Relaxed surfaces of AlInPd4 (Pmn21)

Miller indices refer to the conventional cell with roughly a = 4.1 Å, b = 5.5 Å, c = 8.0 Å. A slab's termination, or an adsorbate's site, needn't be the most stable one. Unless it was free, the lattice is the bulk crystal's, which may come from another functional.

A (120) slab with O added as an adsorbate (8 Al, 8 In, 1 O and 32 Pd atoms), relaxed in RPBE with the first 24 atoms held:
49
Lattice="8.2274 0 0 0 10.1404 0 0 0 22.1511" pbc="T T F"
In 4.959 6.505 5.777
Pd 5.9 3.961 6.069
Pd 6.453 9.215 6.065
Pd 4.72 1.439 6.196
Al 7.401 1.434 6.272
Pd 7.65 6.277 6.321
In 0.897 8.594 6.385
Pd 3.583 8.713 6.533
Pd 1.838 1.082 6.569
Pd 0.497 3.638 6.573
Pd 2.335 6.052 6.65
Al 3.168 3.527 6.696
Pd 6.396 2.514 8.349
Pd 5.941 7.469 8.302
Pd 4.64 4.957 8.376
Al 7.365 4.956 8.423
In 4.979 10.032 8.401
Pd 7.691 9.821 8.58
Pd 3.527 2.146 8.816
In 0.826 1.996 8.938
Pd 1.838 4.575 8.923
Al 3.253 7.142 8.859
Pd 0.564 7.17 8.917
Pd 2.309 9.59 9.039
Pd 6.428 5.992 10.599
Pd 5.972 0.87 10.704
In 4.934 3.448 10.719
Pd 4.674 8.423 10.732
Pd 7.65 3.312 10.843
Al 7.358 8.442 10.786
Pd 3.576 5.771 11.058
Pd 0.517 0.489 11.244
Al 3.224 0.498 11.232
In 0.885 5.541 11.301
Pd 1.83 8.118 11.329
Pd 2.306 2.974 11.363
Al 7.303 1.909 12.949
Pd 6.44 9.541 12.995
Pd 4.647 1.735 13.065
Pd 5.929 4.351 13.064
Pd 7.603 6.895 13.068
In 4.932 6.964 13.243
Pd 3.523 9.297 13.321
Pd 0.498 3.963 13.511
Pd 1.765 1.428 13.564
Al 3.42 3.85 13.598
Pd 2.233 6.547 13.634
In 0.834 9.04 13.863
O 2.277 4.609 14.676

A (120) slab with O added as an adsorbate (8 Al, 8 In, 1 O and 32 Pd atoms), relaxed in RPBE with the first 24 atoms held:
49
Lattice="8.2274 0 0 0 10.1404 0 0 0 22.1511" pbc="T T F"
In 4.959 6.505 5.777
Pd 5.9 3.961 6.069
Pd 6.453 9.215 6.065
Pd 4.72 1.439 6.196
Al 7.401 1.434 6.272
Pd 7.65 6.277 6.321
In 0.897 8.594 6.385
Pd 3.583 8.713 6.533
Pd 1.838 1.082 6.569
Pd 0.497 3.638 6.573
Pd 2.335 6.052 6.65
Al 3.168 3.527 6.696
Pd 6.396 2.514 8.349
Pd 5.941 7.469 8.302
Pd 4.64 4.957 8.376
Al 7.365 4.956 8.423
In 4.979 10.032 8.401
Pd 7.691 9.821 8.58
Pd 3.527 2.146 8.816
In 0.826 1.996 8.938
Pd 1.838 4.575 8.923
Al 3.253 7.142 8.859
Pd 0.564 7.17 8.917
Pd 2.309 9.59 9.039
Pd 6.383 5.977 10.612
Pd 5.965 0.872 10.709
Pd 4.674 8.407 10.743
Pd 7.649 3.29 10.833
In 4.939 3.473 10.753
Al 7.345 8.43 10.779
Pd 3.534 5.793 11.023
Pd 0.518 0.464 11.241
Al 3.232 0.48 11.24
In 0.835 5.547 11.274
Pd 1.825 8.12 11.319
Pd 2.324 2.967 11.357
Al 7.35 1.853 12.941
Pd 4.62 1.744 13.042
Pd 6.405 9.518 12.993
Pd 6.181 4.169 13.109
Pd 7.577 6.897 13.073
In 4.903 6.873 13.32
Pd 3.516 9.253 13.338
Pd 0.706 3.972 13.488
Pd 1.816 1.426 13.577
Al 3.224 3.868 13.65
Pd 2.151 6.51 13.576
In 0.802 9.053 13.86
O 4.385 4.967 14.376

A (120) slab with CO added as an adsorbate (8 Al, 1 C, 8 In, 1 O and 32 Pd atoms), relaxed in RPBE with the first 24 atoms held:
50
Lattice="8.2274 0 0 0 10.1404 0 0 0 22.1511" pbc="T T F"
In 4.959 6.505 5.777
Pd 5.9 3.961 6.069
Pd 6.453 9.215 6.065
Pd 4.72 1.439 6.196
Al 7.401 1.434 6.272
Pd 7.65 6.277 6.321
In 0.897 8.594 6.385
Pd 3.583 8.713 6.533
Pd 1.838 1.082 6.569
Pd 0.497 3.638 6.573
Pd 2.335 6.052 6.65
Al 3.168 3.527 6.696
Pd 6.396 2.514 8.349
Pd 5.941 7.469 8.302
Pd 4.64 4.957 8.376
Al 7.365 4.956 8.423
In 4.979 10.032 8.401
Pd 7.691 9.821 8.58
Pd 3.527 2.146 8.816
In 0.826 1.996 8.938
Pd 1.838 4.575 8.923
Al 3.253 7.142 8.859
Pd 0.564 7.17 8.917
Pd 2.309 9.59 9.039
Pd 5.955 0.862 10.736
In 4.95 3.453 10.711
Pd 6.43 6.022 10.658
Pd 4.66 8.41 10.725
Al 7.345 8.465 10.725
Pd 7.65 3.299 10.863
Pd 3.553 5.751 11.075
Al 3.243 0.474 11.237
Pd 0.527 0.477 11.256
Pd 2.275 2.935 11.286
In 0.834 5.578 11.263
Pd 1.829 8.103 11.332
Al 7.277 1.858 12.951
Pd 6.467 9.412 12.954
Pd 4.62 1.717 13.09
Pd 5.942 4.274 13.107
In 5.006 6.942 13.22
Al 3.343 3.931 13.35
Pd 3.522 9.252 13.329
Pd 7.711 6.673 13.428
Pd 0.635 4.003 13.528
Pd 1.795 1.463 13.557
Pd 2.304 6.301 13.669
In 0.827 9.059 13.818
C 0.608 5.605 14.892
O 0.517 5.618 16.071

A (120) slab with CO added as an adsorbate (8 Al, 1 C, 8 In, 1 O and 32 Pd atoms), relaxed in RPBE with the first 24 atoms held:
50
Lattice="8.2274 0 0 0 10.1404 0 0 0 22.1511" pbc="T T F"
In 4.959 6.505 5.777
Pd 5.9 3.961 6.069
Pd 6.453 9.215 6.065
Pd 4.72 1.439 6.196
Al 7.401 1.434 6.272
Pd 7.65 6.277 6.321
In 0.897 8.594 6.385
Pd 3.583 8.713 6.533
Pd 1.838 1.082 6.569
Pd 0.497 3.638 6.573
Pd 2.335 6.052 6.65
Al 3.168 3.527 6.696
Pd 6.396 2.514 8.349
Pd 5.941 7.469 8.302
Pd 4.64 4.957 8.376
Al 7.365 4.956 8.423
In 4.979 10.032 8.401
Pd 7.691 9.821 8.58
Pd 3.527 2.146 8.816
In 0.826 1.996 8.938
Pd 1.838 4.575 8.923
Al 3.253 7.142 8.859
Pd 0.564 7.17 8.917
Pd 2.309 9.59 9.039
Pd 6.441 6.008 10.621
Pd 5.944 0.892 10.749
In 4.945 3.459 10.71
Pd 4.695 8.428 10.75
Pd 7.65 3.304 10.832
Al 7.385 8.446 10.774
Pd 3.586 5.769 11.053
Al 3.275 0.486 11.214
Pd 0.546 0.491 11.306
Pd 2.29 2.915 11.296
In 0.874 5.557 11.255
Pd 1.874 8.117 11.329
Al 7.324 1.904 12.949
Pd 6.493 9.462 12.965
Pd 5.97 4.312 13.082
Pd 4.692 1.746 13.213
Pd 7.704 6.748 13.195
In 5.025 6.951 13.25
Pd 0.65 3.959 13.446
Al 3.318 4.014 13.353
Pd 3.567 9.298 13.393
Pd 2.347 6.364 13.582
Pd 1.933 1.438 13.656
In 0.831 9.002 13.806
C 3.635 0.751 14.799
O 3.8 0.773 15.971

A (120) slab (8 Al, 8 In and 32 Pd atoms), relaxed in RPBE with the first 24 atoms held:
48
Lattice="8.2274 0 0 0 10.1404 0 0 0 22.1511" pbc="T T F"
In 4.959 6.505 5.777
Pd 5.9 3.961 6.069
Pd 6.453 9.215 6.065
Pd 4.72 1.439 6.196
Al 7.401 1.434 6.272
Pd 7.65 6.277 6.321
In 0.897 8.594 6.385
Pd 3.583 8.713 6.533
Pd 1.838 1.082 6.569
Pd 0.497 3.638 6.573
Pd 2.335 6.052 6.65
Al 3.168 3.527 6.696
Pd 6.396 2.514 8.349
Pd 5.941 7.469 8.302
Pd 4.64 4.957 8.376
Al 7.365 4.956 8.423
In 4.979 10.032 8.401
Pd 7.691 9.821 8.58
Pd 3.527 2.146 8.816
In 0.826 1.996 8.938
Pd 1.838 4.575 8.923
Al 3.253 7.142 8.859
Pd 0.564 7.17 8.917
Pd 2.309 9.59 9.039
Pd 6.426 6.004 10.617
Pd 5.953 0.878 10.728
In 4.937 3.458 10.718
Pd 4.68 8.424 10.734
Pd 7.639 3.303 10.842
Al 7.37 8.447 10.794
Pd 3.58 5.775 11.061
Al 3.247 0.49 11.237
Pd 0.522 0.49 11.273
Pd 2.276 2.934 11.302
In 0.866 5.558 11.254
Pd 1.838 8.121 11.347
Al 7.295 1.915 12.963
Pd 6.453 9.534 12.998
Pd 4.616 1.809 13.08
Pd 5.96 4.362 13.087
Pd 7.698 6.868 13.131
In 5.009 6.99 13.254
Pd 3.543 9.311 13.341
Al 3.282 4.007 13.385
Pd 0.61 4.013 13.463
Pd 1.795 1.488 13.585
Pd 2.338 6.375 13.586
In 0.851 9.08 13.866
